Relaxed structures from a DFT study of Si on Ga's site at the threading edge (a-type) dislocation in GaN (P63mc)

They can include metastable forms and reference structures, such as a clean host or a free molecule. Learned potentials proposed many of the starting structures, and made any amorphous part.

The defect in the perfect supercell (Ga335N336Si), relaxed in r2SCAN:
672
Lattice="17.5099 -19.2996 0 20.6935 19.2996 0 0 0 10.3674" pbc="T T T"
Ga 15.908 -14.723 0.006
Ga 19.112 -14.723 0.006
Ga 17.51 -11.952 0.001
Ga 1.571 -0.919 0.006
Ga 4.772 -0.917 0.001
Ga 33.431 -0.917 0.001
Ga 36.632 -0.919 0.006
Ga 3.173 1.856 0.006
Ga 35.03 1.856 0.006
N 17.51 -17.462 1.785
N 15.918 -14.71 1.949
N 19.102 -14.71 1.949
N 14.33 -11.953 1.949
N 20.69 -11.953 1.949
N 11.144 -11.949 1.949
N 23.875 -11.949 1.949
N 9.551 -9.191 1.948
N 12.736 -9.193 1.948
N 15.919 -9.193 1.949
N 19.101 -9.193 1.949
N 22.283 -9.194 1.948
N 25.468 -9.191 1.948
N 7.958 -6.432 1.948
N 11.143 -6.434 1.948
N 14.326 -6.435 1.948
N 17.51 -6.435 1.948
N 20.693 -6.435 1.948
N 23.876 -6.435 1.948
N 27.061 -6.433 1.948
N 30.245 -6.432 1.948
N 6.365 -3.674 1.949
N 9.55 -3.676 1.948
N 12.734 -3.677 1.948
N 15.918 -3.677 1.948
N 19.101 -3.677 1.947
N 22.285 -3.677 1.947
N 25.469 -3.677 1.948
N 28.653 -3.676 1.948
N 31.838 -3.674 1.949
N 1.587 -0.916 1.949
N 7.956 -0.919 1.949
N 11.141 -0.919 1.948
N 14.325 -0.919 1.947
N 17.509 -0.92 1.947
N 20.694 -0.92 1.947
N 23.878 -0.919 1.947
N 27.062 -0.919 1.948
N 30.247 -0.918 1.949
N 36.616 -0.916 1.949
N 3.179 1.841 1.949
N 6.361 1.837 1.949
N 9.547 1.838 1.948
N 12.732 1.838 1.947
N 15.917 1.838 1.947
N 19.102 1.838 1.947
N 22.286 1.838 1.947
N 25.471 1.838 1.947
N 28.656 1.838 1.948
N 31.842 1.838 1.949
N 35.024 1.841 1.949
N 7.957 4.594 1.949
N 11.141 4.595 1.948
N 14.325 4.595 1.947
N 17.51 4.595 1.947
N 20.694 4.595 1.947
N 23.878 4.595 1.947
N 27.062 4.595 1.948
N 30.246 4.595 1.949
N 9.55 7.352 1.948
N 12.734 7.353 1.947
N 15.918 7.353 1.947
N 19.102 7.353 1.947
N 22.285 7.353 1.947
N 25.469 7.353 1.948
N 28.653 7.352 1.948
N 11.142 10.11 1.948
N 14.327 10.111 1.948
N 17.51 10.111 1.948
N 20.694 10.111 1.948
N 23.877 10.111 1.948
N 27.06 10.111 1.948
N 15.919 12.87 1.948
N 19.102 12.869 1.949
N 22.285 12.869 1.949
N 25.467 12.87 1.948
N 17.512 15.63 1.949
N 23.874 15.63 1.949
N 22.282 -14.706 1.951
N 17.51 -11.952 1.952
N 4.771 -0.917 1.952
N 33.432 -0.917 1.952
N 33.431 4.594 1.951
N 20.694 15.627 1.951
Ga 14.32 -15.62 2.598
Ga 17.51 -15.615 2.567
Ga 20.7 -15.62 2.598
Ga 12.733 -12.864 2.589
Ga 15.918 -12.863 2.592
Ga 19.102 -12.863 2.592
Ga 22.287 -12.864 2.589
Ga 11.142 -10.109 2.587
Ga 14.327 -10.109 2.587
Ga 17.51 -10.107 2.589
Ga 20.693 -10.109 2.587
Ga 23.877 -10.109 2.587
Ga 27.061 -10.109 2.586
Ga 9.551 -7.352 2.587
Ga 12.735 -7.353 2.586
Ga 15.918 -7.352 2.587
Ga 19.102 -7.352 2.587
Ga 22.285 -7.353 2.586
Ga 25.469 -7.352 2.586
Ga 28.652 -7.352 2.586
Ga 4.775 -4.595 2.587
Ga 7.96 -4.595 2.587
Ga 11.143 -4.596 2.586
Ga 14.326 -4.595 2.586
Ga 17.51 -4.595 2.586
Ga 20.693 -4.595 2.586
Ga 23.876 -4.596 2.586
Ga 27.06 -4.595 2.586
Ga 30.244 -4.595 2.587
Ga 3.186 -1.84 2.593
Ga 6.369 -1.839 2.589
Ga 9.551 -1.839 2.587
Ga 12.734 -1.838 2.586
Ga 15.918 -1.838 2.586
Ga 19.101 -1.838 2.586
Ga 22.285 -1.838 2.586
Ga 25.468 -1.839 2.586
Ga 28.652 -1.838 2.587
Ga 31.834 -1.839 2.589
Ga 35.017 -1.84 2.592
Ga 1.599 0.915 2.567
Ga 4.778 0.917 2.592
Ga 7.959 0.918 2.587
Ga 11.142 0.919 2.586
Ga 14.326 0.919 2.586
Ga 17.51 0.919 2.586
Ga 20.693 0.919 2.586
Ga 23.877 0.919 2.586
Ga 27.061 0.919 2.586
Ga 30.244 0.919 2.587
Ga 33.425 0.918 2.592
Ga 36.604 0.915 2.567
Ga 6.37 3.676 2.589
Ga 9.552 3.676 2.587
Ga 12.735 3.676 2.586
Ga 15.918 3.676 2.586
Ga 19.102 3.676 2.586
Ga 22.285 3.676 2.586
Ga 25.468 3.676 2.586
Ga 28.651 3.676 2.587
Ga 31.833 3.676 2.589
Ga 7.96 6.434 2.587
Ga 11.143 6.434 2.586
Ga 14.326 6.433 2.586
Ga 17.51 6.433 2.586
Ga 20.693 6.433 2.586
Ga 23.877 6.433 2.586
Ga 27.06 6.433 2.586
Ga 30.243 6.434 2.587
Ga 12.735 9.191 2.586
Ga 15.918 9.19 2.586
Ga 19.101 9.19 2.586
Ga 22.285 9.19 2.586
Ga 25.469 9.19 2.586
Ga 28.652 9.191 2.586
Ga 14.326 11.948 2.586
Ga 17.509 11.947 2.587
Ga 20.693 11.946 2.587
Ga 23.877 11.947 2.587
Ga 27.06 11.948 2.587
Ga 15.918 14.705 2.587
Ga 19.1 14.702 2.589
Ga 22.286 14.702 2.589
Ga 20.693 17.454 2.598
N 14.329 -15.625 4.548
N 17.51 -15.636 4.514
N 20.691 -15.625 4.548
N 12.736 -12.868 4.542
N 15.92 -12.874 4.545
N 19.1 -12.874 4.545
N 22.284 -12.868 4.542
N 11.143 -10.11 4.54
N 14.327 -10.113 4.541
N 17.51 -10.113 4.541
N 20.692 -10.114 4.541
N 23.876 -10.11 4.54
N 27.06 -10.109 4.54
N 9.55 -7.352 4.54
N 12.735 -7.354 4.54
N 15.918 -7.354 4.54
N 19.101 -7.354 4.54
N 22.284 -7.354 4.54
N 25.469 -7.353 4.54
N 28.653 -7.352 4.54
N 4.773 -4.592 4.541
N 7.958 -4.594 4.54
N 11.142 -4.596 4.54
N 14.326 -4.596 4.54
N 17.51 -4.596 4.539
N 20.693 -4.596 4.539
N 23.877 -4.596 4.539
N 27.061 -4.595 4.54
N 30.246 -4.594 4.54
N 3.178 -1.833 4.545
N 6.364 -1.837 4.542
N 9.549 -1.838 4.54
N 12.733 -1.838 4.54
N 15.917 -1.839 4.539
N 19.102 -1.839 4.539
N 22.285 -1.839 4.539
N 25.47 -1.838 4.539
N 28.654 -1.837 4.54
N 31.839 -1.836 4.542
N 35.025 -1.833 4.545
N 1.581 0.925 4.515
N 4.768 0.921 4.545
N 7.955 0.92 4.541
N 11.14 0.919 4.54
N 14.325 0.919 4.539
N 17.509 0.919 4.539
N 20.694 0.919 4.539
N 23.878 0.919 4.539
N 27.063 0.919 4.54
N 30.249 0.92 4.541
N 33.435 0.921 4.545
N 36.622 0.925 4.515
N 6.365 3.675 4.542
N 9.549 3.676 4.54
N 12.734 3.676 4.539
N 15.918 3.676 4.539
N 19.102 3.676 4.539
N 22.286 3.676 4.539
N 25.47 3.676 4.539
N 28.654 3.676 4.54
N 31.838 3.676 4.542
N 7.958 6.433 4.54
N 11.142 6.433 4.54
N 14.326 6.433 4.539
N 17.51 6.434 4.539
N 20.694 6.434 4.539
N 23.877 6.433 4.539
N 27.061 6.433 4.54
N 30.245 6.433 4.54
N 12.735 9.191 4.539
N 15.918 9.191 4.539
N 19.102 9.191 4.54
N 22.285 9.191 4.54
N 25.469 9.191 4.54
N 28.652 9.191 4.54
N 14.327 11.949 4.54
N 17.51 11.949 4.54
N 20.693 11.949 4.54
N 23.877 11.949 4.54
N 27.059 11.949 4.54
N 15.921 14.708 4.541
N 19.102 14.707 4.542
N 22.285 14.707 4.542
N 20.693 17.465 4.548
Ga 17.51 -17.462 5.166
Ga 15.921 -14.708 5.178
Ga 19.098 -14.708 5.178
Ga 22.29 -14.702 5.181
Ga 11.141 -11.946 5.179
Ga 14.325 -11.948 5.181
Ga 17.51 -11.945 5.181
Ga 20.694 -11.948 5.181
Ga 23.879 -11.946 5.179
Ga 9.55 -9.19 5.178
Ga 12.734 -9.191 5.179
Ga 15.918 -9.19 5.179
Ga 19.102 -9.19 5.179
Ga 22.285 -9.191 5.179
Ga 25.469 -9.19 5.178
Ga 7.959 -6.433 5.178
Ga 11.143 -6.434 5.178
Ga 14.326 -6.433 5.178
Ga 17.51 -6.433 5.178
Ga 20.693 -6.433 5.178
Ga 23.877 -6.434 5.178
Ga 27.061 -6.433 5.178
Ga 30.244 -6.433 5.178
Ga 6.368 -3.677 5.18
Ga 9.551 -3.677 5.179
Ga 12.734 -3.676 5.178
Ga 15.918 -3.676 5.178
Ga 19.102 -3.676 5.178
Ga 22.285 -3.676 5.178
Ga 25.468 -3.676 5.178
Ga 28.652 -3.676 5.179
Ga 31.835 -3.677 5.179
Ga 1.59 -0.915 5.179
Ga 4.777 -0.92 5.181
Ga 7.96 -0.919 5.179
Ga 11.143 -0.919 5.178
Ga 14.326 -0.919 5.178
Ga 17.51 -0.919 5.178
Ga 20.693 -0.919 5.178
Ga 23.877 -0.919 5.178
Ga 27.06 -0.919 5.178
Ga 30.243 -0.919 5.179
Ga 33.426 -0.92 5.181
Ga 36.612 -0.915 5.179
Ga 3.179 1.837 5.179
Ga 6.367 1.839 5.181
Ga 9.551 1.838 5.179
Ga 12.734 1.838 5.178
Ga 15.918 1.838 5.178
Ga 19.102 1.838 5.178
Ga 22.285 1.838 5.178
Ga 25.469 1.838 5.178
Ga 28.652 1.838 5.179
Ga 31.836 1.839 5.181
Ga 35.024 1.837 5.179
Ga 7.961 4.596 5.179
Ga 11.143 4.595 5.178
Ga 14.326 4.595 5.178
Ga 17.51 4.595 5.178
Ga 20.693 4.595 5.178
Ga 23.877 4.595 5.178
Ga 27.06 4.595 5.178
Ga 30.242 4.596 5.179
Ga 33.423 4.598 5.181
Ga 9.552 7.353 5.178
Ga 12.735 7.353 5.178
Ga 15.918 7.352 5.178
Ga 19.101 7.352 5.178
Ga 22.285 7.352 5.178
Ga 25.468 7.352 5.178
Ga 28.651 7.353 5.178
Ga 11.143 10.11 5.178
Ga 14.326 10.11 5.178
Ga 17.51 10.109 5.178
Ga 20.693 10.108 5.178
Ga 23.877 10.109 5.178
Ga 27.06 10.11 5.178
Ga 15.918 12.867 5.179
Ga 19.101 12.864 5.179
Ga 22.285 12.864 5.179
Ga 25.468 12.867 5.179
Ga 17.51 15.623 5.181
Ga 20.693 15.619 5.181
Ga 23.876 15.623 5.181
N 17.51 -17.462 7.113
N 15.931 -14.716 7.143
N 19.089 -14.716 7.143
N 22.282 -14.707 7.134
N 14.331 -11.954 7.135
N 17.51 -11.951 7.134
N 20.689 -11.954 7.135
N 11.145 -11.949 7.133
N 23.875 -11.949 7.133
N 9.551 -9.191 7.132
N 12.737 -9.194 7.133
N 15.919 -9.193 7.133
N 19.101 -9.193 7.133
N 22.283 -9.194 7.133
N 25.468 -9.191 7.132
N 7.959 -6.433 7.132
N 11.143 -6.435 7.132
N 14.326 -6.435 7.132
N 17.51 -6.435 7.132
N 20.693 -6.435 7.132
N 23.876 -6.435 7.132
N 27.061 -6.433 7.131
N 30.245 -6.432 7.132
N 6.366 -3.674 7.133
N 9.55 -3.676 7.132
N 12.734 -3.677 7.132
N 15.918 -3.677 7.131
N 19.101 -3.677 7.131
N 22.285 -3.677 7.131
N 25.469 -3.677 7.131
N 28.653 -3.676 7.132
N 31.838 -3.674 7.133
N 1.588 -0.903 7.143
N 4.773 -0.918 7.134
N 7.957 -0.919 7.133
N 11.141 -0.919 7.132
N 14.325 -0.919 7.131
N 17.509 -0.92 7.131
N 20.694 -0.92 7.131
N 23.878 -0.919 7.131
N 27.062 -0.919 7.132
N 30.247 -0.918 7.133
N 33.431 -0.917 7.134
N 36.615 -0.902 7.143
N 3.167 1.833 7.143
N 6.359 1.837 7.135
N 9.546 1.837 7.133
N 12.732 1.838 7.131
N 15.917 1.838 7.131
N 19.102 1.838 7.131
N 22.286 1.838 7.131
N 25.471 1.838 7.131
N 28.657 1.838 7.133
N 31.844 1.837 7.135
N 35.036 1.833 7.143
N 7.956 4.594 7.133
N 11.141 4.595 7.132
N 14.325 4.595 7.131
N 17.509 4.595 7.131
N 20.694 4.595 7.131
N 23.878 4.595 7.131
N 27.062 4.595 7.132
N 30.247 4.594 7.133
N 33.431 4.593 7.134
N 9.55 7.352 7.132
N 12.734 7.353 7.131
N 15.918 7.353 7.131
N 19.102 7.353 7.131
N 22.285 7.353 7.131
N 25.469 7.353 7.131
N 28.653 7.352 7.132
N 11.142 10.11 7.131
N 14.327 10.111 7.132
N 17.51 10.111 7.132
N 20.694 10.111 7.132
N 23.877 10.111 7.132
N 27.06 10.111 7.132
N 15.92 12.87 7.133
N 19.102 12.869 7.133
N 22.285 12.869 7.133
N 25.467 12.87 7.133
N 17.513 15.631 7.135
N 20.693 15.628 7.134
N 23.874 15.631 7.135
Ga 14.323 -15.622 7.768
Ga 17.51 -15.643 7.769
Ga 20.697 -15.622 7.768
Ga 12.733 -12.865 7.772
Ga 15.921 -12.868 7.77
Ga 19.098 -12.868 7.77
Ga 22.286 -12.865 7.772
Ga 11.142 -10.109 7.771
Ga 14.327 -10.111 7.771
Ga 17.51 -10.108 7.771
Ga 20.692 -10.111 7.771
Ga 23.877 -10.109 7.771
Ga 27.061 -10.109 7.77
Ga 9.551 -7.352 7.77
Ga 12.735 -7.353 7.77
Ga 15.918 -7.352 7.77
Ga 19.101 -7.352 7.77
Ga 22.284 -7.353 7.77
Ga 25.469 -7.352 7.77
Ga 28.652 -7.352 7.77
Ga 4.775 -4.593 7.771
Ga 7.959 -4.595 7.771
Ga 11.143 -4.596 7.77
Ga 14.326 -4.595 7.77
Ga 17.51 -4.595 7.77
Ga 20.693 -4.595 7.77
Ga 23.876 -4.596 7.77
Ga 27.06 -4.595 7.77
Ga 30.244 -4.595 7.771
Ga 3.184 -1.834 7.77
Ga 6.368 -1.839 7.772
Ga 9.551 -1.839 7.771
Ga 12.734 -1.838 7.77
Ga 15.918 -1.838 7.77
Ga 19.101 -1.838 7.769
Ga 22.285 -1.838 7.769
Ga 25.469 -1.839 7.77
Ga 28.652 -1.838 7.77
Ga 31.835 -1.839 7.772
Ga 35.019 -1.834 7.771
Ga 1.575 0.929 7.769
Ga 4.772 0.917 7.77
Ga 7.957 0.918 7.771
Ga 11.142 0.919 7.77
Ga 14.326 0.919 7.77
Ga 17.51 0.919 7.769
Ga 20.693 0.919 7.769
Ga 23.877 0.919 7.77
Ga 27.061 0.919 7.77
Ga 30.246 0.918 7.771
Ga 33.431 0.917 7.77
Ga 36.628 0.929 7.768
Ga 6.369 3.676 7.772
Ga 9.551 3.676 7.771
Ga 12.734 3.676 7.77
Ga 15.918 3.676 7.769
Ga 19.101 3.676 7.769
Ga 22.285 3.676 7.769
Ga 25.469 3.676 7.77
Ga 28.652 3.676 7.771
Ga 31.834 3.676 7.772
Ga 7.96 6.433 7.771
Ga 11.143 6.434 7.77
Ga 14.326 6.433 7.77
Ga 17.51 6.433 7.77
Ga 20.693 6.433 7.77
Ga 23.877 6.433 7.77
Ga 27.06 6.433 7.77
Ga 30.243 6.434 7.771
Ga 12.735 9.191 7.77
Ga 15.918 9.19 7.77
Ga 19.101 9.19 7.77
Ga 22.285 9.19 7.77
Ga 25.469 9.19 7.77
Ga 28.652 9.191 7.77
Ga 14.326 11.948 7.77
Ga 17.509 11.947 7.771
Ga 20.693 11.947 7.771
Ga 23.877 11.947 7.771
Ga 27.06 11.948 7.77
Ga 15.918 14.706 7.771
Ga 19.101 14.703 7.772
Ga 22.286 14.703 7.772
Ga 20.693 17.458 7.768
N 14.329 -15.625 9.722
N 20.691 -15.625 9.722
N 12.738 -12.87 9.725
N 15.932 -12.898 9.726
N 19.087 -12.899 9.726
N 22.281 -12.87 9.725
N 11.144 -10.111 9.724
N 14.332 -10.121 9.725
N 17.51 -10.12 9.726
N 20.688 -10.122 9.725
N 23.875 -10.111 9.724
N 27.06 -10.11 9.723
N 9.55 -7.352 9.723
N 12.736 -7.357 9.724
N 15.918 -7.357 9.724
N 19.101 -7.357 9.724
N 22.283 -7.357 9.724
N 25.468 -7.353 9.723
N 28.654 -7.351 9.723
N 4.768 -4.584 9.725
N 7.956 -4.593 9.724
N 11.142 -4.596 9.723
N 14.326 -4.597 9.723
N 17.509 -4.597 9.723
N 20.693 -4.597 9.723
N 23.877 -4.597 9.723
N 27.062 -4.595 9.723
N 30.248 -4.592 9.724
N 3.163 -1.809 9.726
N 6.358 -1.833 9.726
N 9.547 -1.837 9.724
N 12.732 -1.838 9.723
N 15.917 -1.839 9.723
N 19.101 -1.839 9.723
N 22.286 -1.839 9.723
N 25.471 -1.838 9.723
N 28.657 -1.837 9.724
N 31.845 -1.833 9.726
N 35.04 -1.809 9.726
N 4.74 0.922 9.726
N 7.946 0.92 9.725
N 11.137 0.919 9.724
N 14.324 0.919 9.723
N 17.509 0.919 9.723
N 20.694 0.919 9.723
N 23.879 0.919 9.723
N 27.066 0.919 9.724
N 30.258 0.92 9.725
N 33.463 0.923 9.726
N 6.362 3.674 9.725
N 9.548 3.675 9.724
N 12.733 3.676 9.723
N 15.917 3.676 9.723
N 19.102 3.676 9.723
N 22.286 3.676 9.723
N 25.47 3.676 9.723
N 28.655 3.675 9.724
N 31.841 3.675 9.725
N 7.956 6.432 9.724
N 11.142 6.433 9.723
N 14.326 6.434 9.723
N 17.51 6.434 9.723
N 20.694 6.434 9.723
N 23.878 6.434 9.723
N 27.062 6.433 9.723
N 30.246 6.432 9.724
N 12.735 9.192 9.723
N 15.918 9.192 9.723
N 19.102 9.192 9.723
N 22.285 9.192 9.723
N 25.469 9.192 9.723
N 28.652 9.191 9.724
N 14.329 11.952 9.724
N 17.511 11.95 9.724
N 20.694 11.951 9.724
N 23.877 11.95 9.724
N 27.058 11.952 9.724
N 15.925 14.716 9.725
N 19.102 14.71 9.725
N 22.284 14.71 9.725
N 20.693 17.465 9.722
N 17.51 -15.782 9.777
N 1.455 0.998 9.777
N 36.748 0.999 9.776
Si 17.51 -17.461 10.364
Ga 22.29 -14.702 10.365
Ga 14.331 -11.957 10.364
Ga 20.689 -11.957 10.364
Ga 11.142 -11.946 10.363
Ga 23.877 -11.947 10.363
Ga 9.551 -9.19 10.362
Ga 12.737 -9.194 10.362
Ga 15.919 -9.192 10.364
Ga 19.101 -9.192 10.364
Ga 22.283 -9.194 10.362
Ga 25.469 -9.19 10.362
Ga 7.958 -6.432 10.362
Ga 11.143 -6.435 10.362
Ga 14.327 -6.434 10.362
Ga 17.51 -6.434 10.362
Ga 20.693 -6.434 10.362
Ga 23.876 -6.435 10.362
Ga 27.061 -6.433 10.362
Ga 30.245 -6.432 10.362
Ga 6.366 -3.674 10.364
Ga 9.551 -3.676 10.362
Ga 12.734 -3.677 10.362
Ga 15.918 -3.676 10.362
Ga 19.101 -3.676 10.362
Ga 22.285 -3.677 10.361
Ga 25.468 -3.677 10.362
Ga 28.653 -3.676 10.362
Ga 31.837 -3.674 10.364
Ga 7.957 -0.919 10.364
Ga 11.142 -0.919 10.362
Ga 14.326 -0.919 10.361
Ga 17.51 -0.919 10.361
Ga 20.693 -0.919 10.361
Ga 23.877 -0.919 10.361
Ga 27.061 -0.919 10.362
Ga 30.246 -0.919 10.364
Ga 6.357 1.838 10.364
Ga 9.546 1.838 10.362
Ga 12.732 1.838 10.361
Ga 15.917 1.838 10.361
Ga 19.102 1.838 10.361
Ga 22.286 1.838 10.361
Ga 25.471 1.838 10.361
Ga 28.657 1.838 10.362
Ga 31.846 1.839 10.364
Ga 7.96 4.595 10.363
Ga 11.143 4.595 10.362
Ga 14.326 4.595 10.361
Ga 17.51 4.595 10.361
Ga 20.693 4.595 10.361
Ga 23.877 4.595 10.361
Ga 27.061 4.595 10.362
Ga 30.243 4.595 10.363
Ga 33.422 4.598 10.365
Ga 9.551 7.352 10.362
Ga 12.735 7.353 10.361
Ga 15.918 7.352 10.361
Ga 19.102 7.352 10.361
Ga 22.285 7.352 10.361
Ga 25.469 7.352 10.362
Ga 28.652 7.353 10.362
Ga 11.143 10.11 10.362
Ga 14.327 10.111 10.362
Ga 17.51 10.11 10.362
Ga 20.693 10.109 10.362
Ga 23.877 10.11 10.362
Ga 27.06 10.111 10.362
Ga 15.92 12.871 10.362
Ga 19.101 12.866 10.363
Ga 22.286 12.866 10.363
Ga 25.467 12.871 10.362
Ga 17.515 15.632 10.364
Ga 20.693 15.618 10.365
Ga 23.871 15.632 10.364
